Relaxed structures from a DFT study of these cases:
- an O vacancy with added H near the interface of amorphous Al2O3 on amorphous InGaZnO4
- an O vacancy near the interface of amorphous Al2O3 on amorphous InGaZnO4

They can include metastable forms and reference structures, such as a clean host or a free molecule. Learned potentials proposed many of the starting structures, and made any amorphous part.

A periodic cell (Al52Ga20HIn20O157Zn20, charge +2, net moment 1 μB), relaxed in HSE06:
270
Lattice="11 0 0 0 11 0 0 0 25.6374" pbc="T T T"
O 7.535 9.463 0.186
O 0.294 9.9 0.167
O 9.158 5.594 0.373
In 2.666 3.941 0.466
O 5.729 7.177 0.568
Zn 3.527 0.524 0.726
Zn 6.616 10.962 0.793
O 1.353 7.695 0.873
Ga 5.715 5.298 1.045
In 3.662 7.549 1.029
O 5.72 3.215 1.136
In 9.312 9.012 1.128
In 0.077 6.092 1.197
O 3.856 5.433 1.264
Zn 10.969 2.899 1.538
O 2.955 2.203 1.639
O 9.073 3.252 1.586
O 3.238 9.722 1.571
O 0.175 0.964 1.667
Zn 1.362 9.566 1.832
O 0.893 4.452 2.222
O 5.439 0.308 2.254
Ga 5.743 2.101 2.531
O 9.648 7.265 2.607
O 8.712 10.496 2.552
O 6.437 5.556 2.833
Ga 10.295 0.251 3.096
O 4.344 7.713 3.067
Zn 8.385 5.878 3.257
Ga 2.815 2.033 3.454
Zn 8.783 2.881 3.46
O 0.34 9.672 3.481
In 4.2 9.883 3.477
O 7.193 1.897 3.613
O 1.159 6.749 3.572
O 4.59 2.659 3.892
Zn 5.049 4.681 3.983
Ga 1.4 4.895 3.958
Ga 10.764 7.886 3.969
O 2.804 0.337 4.084
In 7.41 10.893 4.249
Zn 2.944 7.109 4.274
O 1.65 3.033 4.413
O 9.29 4.485 4.363
In 5.998 7.382 4.358
O 5.993 9.438 4.413
O 10.066 1.45 4.465
O 3.252 5.181 4.554
Zn 1.552 10.158 5.03
O 7.851 6.861 5.086
O 2.948 8.832 5.123
O 6.196 4.152 5.517
Ga 5.6 2.401 5.556
Zn 0.035 3.056 5.63
O 8.763 10.067 5.604
O 10.623 8.07 5.745
O 0.86 4.981 5.844
O 6.578 0.938 5.954
In 8.242 4.928 6.066
O 5.014 6.864 6.154
In 2.742 4.037 6.366
In 9.77 0.602 6.513
O 4.051 2.3 6.599
In 8.677 8.225 6.657
O 0.816 10.756 6.739
Zn 0.281 6.548 6.786
O 9.631 2.679 6.995
In 3.825 8.331 6.958
Zn 2.628 0.96 7.153
O 1.393 2.583 7.183
O 4.134 10.421 7.311
Zn 5.587 5.452 7.44
O 9.391 6.286 7.42
O 1.715 7.728 7.64
In 6.349 10.837 7.68
O 7.036 8.833 7.835
O 7.349 4.463 7.868
Ga 0.8 9.335 7.95
O 3.959 4.496 7.978
O 8.42 0.45 8.164
In 8.042 2.569 8.524
O 6.041 1.889 8.645
Ga 4.378 2.735 8.557
O 10.101 9.05 8.64
In 0.222 3.065 8.841
O 3.281 1.203 9.13
Zn 8.521 5.525 9.067
O 4.16 8.363 9.052
Ga 3.858 10.264 9.201
O 5.872 6.154 9.323
O 1.944 9.806 9.377
O 10.928 1.121 9.54
O 9.405 3.795 9.638
Zn 2.254 7.643 9.615
In 6.257 8.178 9.671
O 5.665 10.411 9.814
O 1.672 3.917 10.023
In 9.336 10.941 9.996
Zn 1.615 0.538 10.176
Ga 9.978 7.915 10.161
O 8.316 7.077 10.25
O 4.522 3.448 10.367
Ga 4.691 5.304 10.422
O 0.494 6.965 10.432
Zn 6.104 1.271 10.562
O 8.06 1.51 10.611
O 3.204 6.446 10.804
Ga 2.87 3.018 11.171
O 9.756 9.393 11.316
In 1.268 5.382 11.62
O 2.163 1.435 11.743
In 9.176 2.873 11.713
O 3.386 9.363 11.89
Zn 7.53 6.275 11.977
Ga 4.216 7.526 12.029
O 5.889 8.487 11.967
O 5.43 5.942 12.075
O 10.891 3.84 12.193
O 5.254 1.238 12.264
O 8.084 4.516 12.41
Zn 5.005 10.346 12.416
O 2.868 4.249 12.499
O 10.157 1.195 12.819
Ga 0.979 1.311 13.127
Ga 9.806 8.909 13.101
O 8.31 7.735 13.225
Ga 2.276 9.127 13.352
Zn 4.346 4.883 13.458
O 0.557 8.252 13.452
O 3.236 7.344 13.557
Ga 5.951 2.056 13.711
O 7.803 2.216 13.835
O 0.79 5.569 13.78
Ga 6.701 8.435 13.76
Al 0.018 4.028 13.934
O 1.506 10.759 13.947
O 5.871 3.854 14.078
Al 7.768 4.068 14.082
O 6.273 10.184 14.067
O 1.011 2.647 14.363
O 9.492 9.935 14.571
Al 0.724 6.988 14.714
In 9.317 1.063 14.792
O 9.497 3.932 14.862
O 7.474 5.566 15.066
O 3.113 9.238 15.12
O 5.744 7.592 15.212
Al 3.688 7.522 15.337
O 5.334 1.441 15.381
O 4.122 5.697 15.373
O 10.235 7.224 15.606
Al 1.94 10.429 15.677
Al 6.217 10.931 15.66
Al 5.83 5.643 15.823
O 3.073 3.398 15.869
O 2.004 6.814 15.91
Al 8.682 6.463 16.03
Al 9.82 8.959 16.015
Al 1.388 2.537 16.124
Al 2.498 5.046 16.137
O 7.853 0.308 16.22
O 2.217 0.999 16.307
O 8.201 8.209 16.344
O 10.526 1.906 16.421
Al 4.604 2.744 16.413
O 0.452 9.633 16.379
O 0.717 4.289 16.451
Al 9.843 3.599 16.691
O 5.747 4.08 16.811
O 5.569 9.748 16.779
Al 6.518 8.188 16.903
O 8.097 2.83 17.212
O 8.96 5.173 17.236
O 4.01 7.694 17.283
O 6.654 6.357 17.368
Al 7.306 4.34 17.611
O 2.705 10.136 17.676
Al 7.921 1.176 17.753
Al 4.209 9.348 17.802
O 4.275 1.882 17.902
O 2.613 5.221 17.922
Al 2.615 1.031 18.132
O 1.527 2.526 18.099
Al 0.946 9.576 18.084
Al 2.685 6.929 18.185
Al 1.115 4.309 18.483
O 6.502 0.539 18.621
O 10.295 3.503 18.563
O 10.162 9.084 18.584
O 9.339 0.843 18.742
Al 10.903 1.8 18.71
O 1.342 7.957 18.656
O 6.779 8.475 18.682
O 0.862 0.184 18.828
O 0.124 5.749 19.03
Al 7.212 6.765 19.114
O 7.502 4.712 19.342
Al 9.462 5.013 19.305
Al 10.626 7.444 19.302
Al 5.105 1.476 19.417
O 8.928 6.805 19.454
O 4.605 9.37 19.571
Al 9.505 10.347 19.645
Al 6.431 9.966 19.718
O 3.343 0.852 19.883
O 3.331 6.901 19.908
O 1.892 4.158 20.239
O 5.88 6.338 20.229
O 5.978 2.776 20.364
O 0.471 1.86 20.487
O 8.008 10.227 20.477
Al 4.928 7.784 20.636
Al 1.047 0.152 20.691
Al 6.147 4.594 20.716
O 2.135 9.7 20.744
Al 3.021 5.369 20.821
O 5.587 0.323 20.869
Al 3.812 10.442 20.937
O 0.092 7.614 21.048
O 9.775 4.646 21.069
Al 2.024 7.938 21.143
O 10.49 10.402 21.057
Al 1.431 2.923 21.417
O 6.273 8.744 21.353
O 4.396 4.511 21.51
Al 6.535 1.66 21.7
Al 0.245 5.504 21.839
O 1.921 6.24 21.88
O 3.733 8.267 21.899
Al 7.615 9.573 22.07
O 8.216 2.172 22.158
O 7.169 4.765 22.226
Al 8.738 3.904 22.286
O 2.801 2.366 22.425
O 1.107 0.378 22.518
O 0.689 3.924 22.632
Al 10.268 7.789 22.673
O 9.12 9.108 22.791
Al 10.62 10.37 22.844
O 3.909 10.875 22.754
Al 4.185 3.357 22.858
O 7.087 0.068 23.05
O 5.625 2.344 23.069
O 10.373 6.184 23.203
Al 2.54 0.833 23.319
O 0.531 8.834 23.402
O 5.066 6.391 23.464
Al 4.271 7.901 23.521
Al 6.647 5.759 23.641
Al 8.394 1.299 23.741
Al 5.391 10.799 23.721
O 9.332 3.724 23.973
O 9.931 0.493 24.1
O 5.513 9.079 24.108
O 7.683 7.051 24.168
Al 0.099 3.986 24.27
O 4.082 3.452 24.616
O 3.01 8.201 24.682
O 2.129 0.537 24.969
Al 5.735 2.645 25
Al 1.332 8.645 24.956
O 7.526 2.029 25.09
O 6.674 4.584 25.05
Al 6.682 8.122 25.081
O 5.199 0.779 25.189
O 0.423 2.544 25.254
O 1.096 5.053 25.253
H 8.857 6.194 25.289
Al 0.373 0.749 25.459
Ga 8.357 3.791 25.633

A periodic cell (Al52Ga20HIn20O157Zn20, charge +1), relaxed in HSE06:
270
Lattice="11 0 0 0 11 0 0 0 25.6374" pbc="T T T"
Ga 8.401 3.863 0.007
O 9.919 5.018 -0.002
Zn 1.671 9.408 0.02
O 1.203 7.524 0.349
O 7.549 9.348 0.27
O 10.941 10.152 0.328
In 2.648 3.852 0.426
O 5.77 7.068 0.487
Zn 3.584 0.474 0.741
Zn 6.576 10.812 0.848
Ga 5.716 5.218 1.048
In 3.683 7.435 0.963
O 5.785 3.205 1.113
In 9.406 9.087 1.133
O 3.868 5.343 1.281
In 0.115 6.147 1.294
O 3.268 9.551 1.272
Zn 10.693 3.173 1.536
O 3.019 2.152 1.62
O 10.874 1.294 1.687
O 8.785 3.772 1.872
O 1.028 4.447 2.107
O 5.291 0.275 2.176
Ga 5.683 2.055 2.486
O 9.608 7.256 2.468
O 8.687 10.442 2.569
O 6.425 5.553 2.829
Ga 10.318 0.223 3.039
O 4.308 7.646 2.999
Zn 8.435 5.541 3.082
In 4.076 9.787 3.311
Ga 2.78 1.989 3.419
O 1.09 6.718 3.417
O 7.167 1.749 3.489
O 0.255 9.675 3.462
Zn 8.734 2.751 3.598
O 4.569 2.629 3.868
Ga 1.432 4.859 3.893
Ga 10.728 7.932 3.87
O 2.79 0.287 4.019
Zn 5.039 4.645 3.963
Zn 2.885 7.085 4.191
In 7.386 10.802 4.245
In 6.021 7.338 4.272
O 5.922 9.392 4.261
O 1.617 3.01 4.368
O 10.021 1.389 4.476
O 9.36 4.364 4.469
O 3.246 5.174 4.51
Zn 1.488 10.114 4.918
O 7.865 6.829 5.038
O 2.898 8.782 5.056
O 6.231 4.077 5.44
Ga 5.563 2.358 5.534
Zn 10.957 3.117 5.591
O 10.585 8.005 5.658
O 8.7 10.035 5.653
O 0.885 5.004 5.777
O 6.566 0.911 5.919
In 8.197 4.96 6.048
O 5.04 6.851 6.109
In 2.719 4.025 6.337
In 9.772 0.576 6.494
O 4.021 2.284 6.571
In 8.665 8.177 6.624
Zn 0.277 6.548 6.737
O 0.826 10.736 6.693
In 3.829 8.33 6.877
O 9.636 2.647 7.022
Zn 2.584 0.952 7.11
O 1.364 2.595 7.149
O 4.136 10.41 7.253
O 9.397 6.273 7.416
Zn 5.564 5.494 7.467
O 1.71 7.727 7.598
In 6.365 10.816 7.653
O 7.033 8.804 7.824
O 3.953 4.486 7.93
O 7.319 4.481 7.853
Ga 0.809 9.338 7.927
O 8.41 0.448 8.152
In 8.026 2.574 8.504
Ga 4.361 2.733 8.538
O 6.029 1.891 8.625
O 10.11 9.055 8.616
In 0.201 3.049 8.824
O 4.157 8.355 8.985
O 3.269 1.194 9.084
Zn 8.517 5.52 9.063
Ga 3.855 10.258 9.136
O 5.857 6.154 9.343
O 1.953 9.804 9.355
O 10.947 1.105 9.532
O 9.383 3.789 9.633
Zn 2.267 7.63 9.568
In 6.242 8.181 9.662
O 5.655 10.407 9.768
O 1.661 3.923 9.995
In 9.34 10.941 9.969
Ga 9.976 7.921 10.137
Zn 1.637 0.532 10.182
O 8.315 7.08 10.24
O 4.497 3.46 10.348
O 0.489 6.962 10.38
Zn 6.099 1.252 10.54
Ga 4.688 5.312 10.466
O 8.055 1.498 10.602
O 3.209 6.478 10.801
Ga 2.851 3.046 11.173
O 9.759 9.4 11.294
In 1.23 5.383 11.58
O 2.167 1.455 11.742
In 9.152 2.853 11.729
O 3.375 9.403 11.905
Zn 7.54 6.301 11.991
Ga 4.212 7.562 12.031
O 5.883 8.522 11.965
O 5.433 5.968 12.093
O 10.916 3.757 12.158
O 5.266 1.252 12.253
O 8.117 4.545 12.417
Zn 4.987 10.371 12.442
O 2.869 4.302 12.482
O 10.164 1.188 12.847
Ga 0.985 1.34 13.139
Ga 9.805 8.952 13.092
O 8.301 7.785 13.212
O 0.56 8.306 13.44
Ga 2.286 9.166 13.389
Zn 4.339 4.918 13.495
O 3.264 7.389 13.566
Ga 5.958 2.07 13.708
O 0.636 5.618 13.656
O 7.812 2.231 13.818
Ga 6.695 8.47 13.774
Al 10.997 4.028 13.899
O 5.881 3.867 14.049
O 1.544 10.812 13.985
Al 7.768 4.096 14.086
O 6.264 10.22 14.087
O 1.037 2.692 14.363
O 9.504 9.966 14.57
Al 0.692 6.993 14.655
In 9.323 1.095 14.822
O 9.496 3.919 14.86
O 7.486 5.609 15.059
O 5.771 7.642 15.242
O 3.103 9.262 15.162
O 5.343 1.48 15.391
O 4.16 5.734 15.396
Al 3.658 7.539 15.369
O 10.231 7.257 15.584
Al 1.952 10.48 15.729
Al 6.217 10.965 15.688
O 1.994 6.783 15.78
O 3.092 3.447 15.889
Al 5.861 5.718 15.861
Al 9.857 8.993 16.009
Al 1.401 2.59 16.135
Al 8.68 6.508 16.055
O 7.859 0.331 16.246
Al 2.516 5.097 16.18
O 2.22 1.06 16.357
O 10.552 1.939 16.434
Al 4.622 2.787 16.435
O 8.234 8.266 16.373
O 0.45 9.713 16.426
O 0.728 4.311 16.456
Al 9.862 3.621 16.704
O 5.778 4.124 16.812
O 5.564 9.784 16.806
Al 6.55 8.25 16.932
O 8.115 2.828 17.23
O 8.95 5.179 17.219
O 3.996 7.702 17.325
O 6.692 6.419 17.384
Al 7.328 4.334 17.633
O 2.731 10.207 17.704
Al 7.951 1.181 17.796
Al 4.207 9.363 17.837
O 4.302 1.927 17.927
O 2.631 5.266 17.95
Al 0.992 9.625 18.138
Al 2.634 1.09 18.187
O 1.557 2.608 18.183
Al 2.791 6.931 18.402
Al 1.127 4.388 18.501
O 10.287 3.537 18.6
O 1.419 7.982 18.558
O 6.529 0.561 18.666
O 6.806 8.528 18.707
O 10.252 9.125 18.672
O 9.374 0.865 18.79
Al 10.926 1.861 18.777
O 0.096 5.796 18.832
O 0.89 0.26 18.896
Al 7.255 6.828 19.139
Al 9.478 5.106 19.257
Al 10.755 7.465 19.289
Al 5.113 1.489 19.45
O 7.529 4.723 19.352
O 8.975 6.877 19.407
O 4.617 9.368 19.602
Al 9.557 10.366 19.708
Al 6.447 9.982 19.774
O 3.383 0.88 19.915
O 3.467 6.828 20.047
O 5.963 6.378 20.276
O 5.958 2.79 20.405
O 1.775 4.469 20.451
O 8.048 10.233 20.508
O 0.483 1.977 20.565
Al 6.141 4.614 20.719
Al 4.945 7.804 20.695
Al 1.025 0.251 20.773
O 2.094 9.798 20.8
O 5.588 0.311 20.891
O 0.341 7.389 20.972
Al 3.798 10.432 20.988
O 9.769 4.876 21.076
Al 3.014 5.54 21.141
O 10.505 10.399 21.148
O 6.328 8.77 21.422
Al 1.346 3.107 21.538
O 4.397 4.536 21.611
Al 6.581 1.608 21.714
Al 1.757 8.292 21.746
Al 0.225 5.771 21.839
O 3.757 8.478 21.934
O 8.266 2.158 21.982
Al 8.785 3.868 22.113
Al 7.693 9.64 22.12
O 7.224 4.735 22.2
O 2.062 6.432 22.41
O 2.714 2.47 22.538
O 1.103 0.425 22.572
O 0.554 4.136 22.681
O 3.906 10.983 22.828
Al 4.216 3.317 22.885
Al 10.734 10.244 22.942
O 7.097 0.119 23.013
O 9.158 9.132 23.013
O 5.678 2.329 23.082
O 5.279 6.512 23.25
O 0.922 8.812 23.314
Al 2.498 0.885 23.395
O 10.671 6.43 23.46
Al 4.394 7.942 23.463
Al 6.731 5.721 23.581
Al 8.665 1.668 23.705
Al 5.446 10.858 23.697
O 9.31 3.496 23.791
Al 9.458 7.611 23.838
O 10.018 0.615 24.069
O 7.772 7.097 24.057
Al 1.499 6.884 24.228
O 5.522 9.132 24.182
Al 0.016 4.213 24.378
O 4.182 3.434 24.643
O 3.115 7.699 24.579
O 1.485 5.186 24.938
Al 5.804 2.579 25.001
O 2.042 0.506 25.056
O 7.634 2.133 25.108
O 6.797 4.705 25.068
Al 6.672 8.104 25.083
O 5.293 0.776 25.209
O 0.506 2.735 25.32
Al 0.241 0.904 25.544
H 9.741 7.798 25.458

A periodic cell (Al52Ga20HIn20O157Zn20, charge +1), relaxed in HSE06:
270
Lattice="11 0 0 0 11 0 0 0 25.6374" pbc="T T T"
Ga 8.366 3.763 0.133
O 7.453 9.467 0.265
O 10.835 10.176 0.414
In 2.612 3.907 0.462
O 5.73 7.065 0.484
O 1.135 7.604 0.529
Zn 6.744 0.19 0.696
Zn 3.55 0.472 0.695
Ga 5.694 5.219 1.045
O 9.104 5.34 0.992
In 3.658 7.462 0.994
O 5.816 3.204 1.119
In 9.245 9.143 1.196
O 3.843 5.356 1.308
In 10.996 6.151 1.347
Zn 1.336 9.429 1.252
O 3.22 9.605 1.441
O 3.137 2.201 1.607
O 8.974 2.743 1.555
Zn 10.856 3.006 1.646
O 0.433 1.183 1.811
O 5.419 0.301 2.144
O 1.002 4.459 2.12
Ga 5.599 2.088 2.509
O 9.58 7.52 2.555
O 8.728 10.653 2.57
O 6.398 5.565 2.811
Zn 8.415 5.724 2.848
Ga 10.412 0.301 3.026
O 4.329 7.677 3.01
Ga 2.749 1.995 3.377
O 1.052 6.737 3.446
O 0.397 9.694 3.352
In 4.185 9.849 3.36
Zn 8.699 2.781 3.477
O 7.011 1.935 3.703
O 4.505 2.696 3.88
Ga 1.394 4.881 3.918
Ga 10.742 8.01 3.921
Zn 5.003 4.69 3.957
O 2.858 0.323 4.052
O 9.226 4.483 4.201
Zn 2.881 7.12 4.187
In 7.412 10.902 4.249
O 1.608 3.019 4.338
In 6.034 7.368 4.291
O 5.998 9.431 4.279
O 10.045 1.439 4.466
O 3.206 5.213 4.525
Zn 1.555 10.146 4.928
O 7.876 6.926 5.063
O 2.942 8.807 5.064
Ga 5.649 2.391 5.465
O 6.173 4.178 5.472
Zn 0.057 3.004 5.609
O 8.76 10.051 5.591
O 10.665 8.098 5.706
O 0.844 4.964 5.784
In 8.225 5.009 5.923
O 6.603 0.928 5.976
O 5.043 6.863 6.1
In 2.762 4.027 6.327
In 9.795 0.568 6.494
O 4.099 2.305 6.561
In 8.691 8.219 6.63
Zn 0.301 6.552 6.725
O 0.85 10.743 6.677
In 3.842 8.319 6.899
O 9.699 2.638 7.005
Zn 2.681 0.95 7.091
O 1.436 2.576 7.146
O 4.148 10.405 7.264
Zn 5.61 5.435 7.387
O 9.424 6.293 7.36
O 1.739 7.718 7.599
In 6.375 10.836 7.689
O 7.404 4.477 7.761
O 7.064 8.834 7.834
O 3.969 4.502 7.938
Ga 0.828 9.333 7.901
O 8.443 0.454 8.151
In 8.06 2.585 8.469
Ga 4.394 2.739 8.525
O 10.133 9.055 8.609
O 6.066 1.914 8.65
In 0.233 3.044 8.807
Zn 8.55 5.526 8.998
O 4.183 8.355 9.003
O 3.304 1.195 9.088
Ga 3.873 10.255 9.153
O 5.894 6.133 9.287
O 1.967 9.8 9.342
O 10.969 1.107 9.527
O 9.408 3.792 9.612
Zn 2.273 7.636 9.576
In 6.268 8.16 9.648
O 5.671 10.415 9.783
O 1.673 3.923 9.992
In 9.363 10.947 9.974
Ga 9.992 7.921 10.132
Zn 1.661 0.534 10.168
O 8.338 7.064 10.218
O 4.51 3.463 10.342
Ga 4.707 5.316 10.409
O 0.503 6.96 10.387
Zn 6.121 1.274 10.551
O 8.078 1.498 10.603
O 3.225 6.467 10.785
Ga 2.868 3.047 11.167
O 9.769 9.396 11.292
In 1.238 5.374 11.583
O 2.173 1.457 11.738
In 9.17 2.859 11.711
O 3.383 9.393 11.895
Zn 7.557 6.288 11.971
Ga 4.226 7.551 12.014
O 5.894 8.514 11.957
O 5.452 5.959 12.053
O 10.931 3.745 12.163
O 5.271 1.249 12.255
O 8.134 4.536 12.422
Zn 5.004 10.363 12.419
O 2.868 4.292 12.49
O 10.166 1.186 12.851
Ga 0.99 1.338 13.134
Ga 9.809 8.945 13.091
O 8.306 7.776 13.204
O 0.566 8.297 13.44
Ga 2.296 9.155 13.38
Zn 4.354 4.923 13.468
O 3.283 7.378 13.555
Ga 5.955 2.067 13.713
O 0.634 5.605 13.664
O 7.806 2.223 13.834
Ga 6.698 8.457 13.768
Al 10.994 4.014 13.906
O 5.881 3.866 14.047
O 1.549 10.803 13.975
Al 7.772 4.085 14.089
O 6.262 10.206 14.086
O 1.024 2.674 14.381
O 9.504 9.958 14.573
Al 0.69 6.984 14.657
In 9.321 1.09 14.823
O 9.497 3.9 14.872
O 7.486 5.602 15.058
O 5.769 7.634 15.243
O 3.098 9.246 15.16
O 5.337 1.472 15.393
O 4.16 5.721 15.395
Al 3.663 7.526 15.363
O 10.23 7.246 15.588
Al 1.946 10.466 15.717
Al 6.209 10.953 15.684
O 1.997 6.772 15.776
O 3.083 3.433 15.901
Al 5.861 5.705 15.86
Al 9.853 8.982 16.012
Al 8.68 6.494 16.058
O 7.851 0.319 16.247
Al 1.394 2.573 16.151
Al 2.514 5.085 16.18
O 2.215 1.039 16.361
Al 4.62 2.781 16.437
O 8.231 8.253 16.377
O 0.45 9.697 16.423
O 10.542 1.923 16.468
O 0.717 4.294 16.481
Al 9.856 3.615 16.726
O 5.78 4.115 16.816
O 5.557 9.777 16.812
Al 6.547 8.243 16.935
O 8.941 5.167 17.222
O 8.105 2.813 17.255
O 3.992 7.695 17.336
O 6.681 6.415 17.388
Al 7.328 4.327 17.645
O 2.729 10.188 17.722
Al 7.941 1.161 17.798
O 4.301 1.921 17.929
O 2.618 5.256 17.949
Al 4.209 9.351 17.854
Al 0.985 9.599 18.135
Al 2.633 1.069 18.186
O 1.544 2.577 18.189
Al 2.781 6.92 18.397
Al 1.121 4.364 18.514
O 10.268 3.513 18.633
O 1.395 7.952 18.559
O 6.52 0.543 18.677
O 6.8 8.528 18.715
O 10.232 9.096 18.656
O 9.352 0.831 18.806
Al 10.906 1.827 18.764
O 0.872 0.225 18.903
O 0.077 5.758 18.89
Al 7.243 6.821 19.139
Al 9.46 5.071 19.339
Al 10.731 7.439 19.295
Al 5.118 1.485 19.447
O 7.52 4.73 19.365
O 8.959 6.856 19.44
O 4.611 9.368 19.635
Al 9.542 10.323 19.709
Al 6.436 9.979 19.791
O 3.401 0.866 19.911
O 3.436 6.82 20.051
O 5.949 6.386 20.282
O 5.977 2.816 20.38
O 1.801 4.39 20.396
O 8.039 10.199 20.531
O 0.451 1.922 20.569
Al 6.137 4.638 20.735
Al 4.911 7.78 20.74
Al 0.986 0.2 20.781
O 2.08 9.764 20.796
O 5.63 0.347 20.931
O 0.286 7.388 20.987
Al 3.768 10.427 20.98
Al 2.969 5.512 21.118
O 9.721 4.862 21.18
O 10.483 10.333 21.159
Al 1.342 3.067 21.484
O 6.282 8.764 21.452
O 4.367 4.521 21.581
Al 6.548 1.716 21.703
Al 1.751 8.234 21.732
Al 0.174 5.806 21.907
O 3.701 8.412 21.974
Al 7.68 9.562 22.116
O 8.242 2.183 22.212
O 7.19 4.731 22.24
Al 8.771 3.908 22.333
O 1.986 6.365 22.389
O 2.683 2.438 22.515
O 1.085 0.356 22.581
O 0.557 4.091 22.654
O 3.877 10.958 22.783
Al 4.152 3.334 22.873
O 9.133 9.083 23.021
Al 10.748 10.16 22.956
O 7.108 0.016 23.11
O 5.62 2.36 23.068
O 5.23 6.463 23.214
O 0.905 8.711 23.308
Al 2.48 0.856 23.387
O 10.588 6.431 23.541
Al 4.306 7.851 23.509
Al 6.671 5.698 23.631
Al 8.417 1.206 23.738
Al 5.372 10.806 23.701
Al 9.355 7.591 23.904
O 9.987 0.524 24.081
O 9.303 3.93 24.071
O 7.673 7.109 24.111
O 5.401 9.095 24.209
Al 0.083 4.107 24.31
Al 1.346 7.094 24.328
O 4.097 3.494 24.629
O 3.068 7.516 24.64
O 2.051 0.6 25.047
Al 5.739 2.643 24.972
O 6.707 4.58 25.043
O 5.176 0.812 25.145
O 7.518 1.952 25.073
O 1.191 5.262 25.109
Al 6.605 8.164 25.131
O 0.464 2.721 25.332
H 9.684 7.859 25.49
Al 0.323 0.864 25.563
